Relaxed surfaces of ScZr2RbO6 (P-31m)

Miller indices refer to the conventional cell with roughly a = 5.7 Å, c = 6.3 Å. A slab's termination, or an adsorbate's site, needn't be the most stable one. Unless it was free, the lattice is the bulk crystal's, which may come from another functional.

A (0001) slab (36 O, 6 Rb, 6 Sc and 12 Zr atoms), relaxed in r2SCAN:
60
Lattice="5.5686 0 0 0 9.645 0 0 0 36.4604" pbc="T T F"
Rb 1.943 0 8.427
O 0.155 3.144 10.398
O 2.844 4.823 10.418
O 0.155 6.501 10.398
O 0.157 0 10.478
O 2.878 1.543 10.511
O 2.878 8.102 10.511
Sc 4.757 4.823 11.223
Zr 4.765 1.618 11.439
Zr 4.765 8.027 11.439
Zr 1.973 3.223 11.468
Zr 1.973 6.422 11.468
Sc 1.996 0 11.733
O 3.852 3.248 12.395
O 1.008 4.823 12.41
O 3.852 6.397 12.395
O 3.911 0 12.543
O 1.01 1.642 12.545
O 1.01 8.003 12.545
Rb 4.77 4.823 14.768
Rb 0.014 0 14.926
O 3.747 0 17.209
O 3.765 3.2 17.173
O 0.854 4.823 17.221
O 3.765 6.445 17.173
O 0.897 1.59 17.271
O 0.897 8.055 17.271
Zr 2.786 1.61 18.142
Sc 2.769 4.823 18.067
Zr 2.786 8.035 18.142
Zr 5.566 3.212 18.318
Zr 5.566 6.433 18.318
Sc 0.015 0 18.394
O 1.93 0 19.24
O 1.888 3.233 19.19
O 1.888 6.412 19.19
O 4.588 1.623 19.288
O 4.606 4.823 19.252
O 4.588 8.022 19.288
Rb 2.77 4.823 21.535
Rb 3.583 0 21.692
O 1.775 3.181 23.915
O 4.442 4.823 23.918
O 1.775 6.464 23.915
O 1.776 0 24.051
O 4.501 1.575 24.065
O 4.501 8.07 24.065
Sc 0.789 4.823 24.727
Zr 0.811 1.599 24.992
Zr 3.587 3.205 25.021
Zr 3.587 6.44 25.021
Zr 0.811 8.046 24.992
Sc 3.596 0 25.238
O 5.474 3.279 25.95
O 5.474 6.366 25.95
O 5.509 0 26.042
O 2.627 4.823 25.983
O 2.63 1.679 26.062
O 2.63 7.966 26.062
Rb 0.842 4.823 28.033
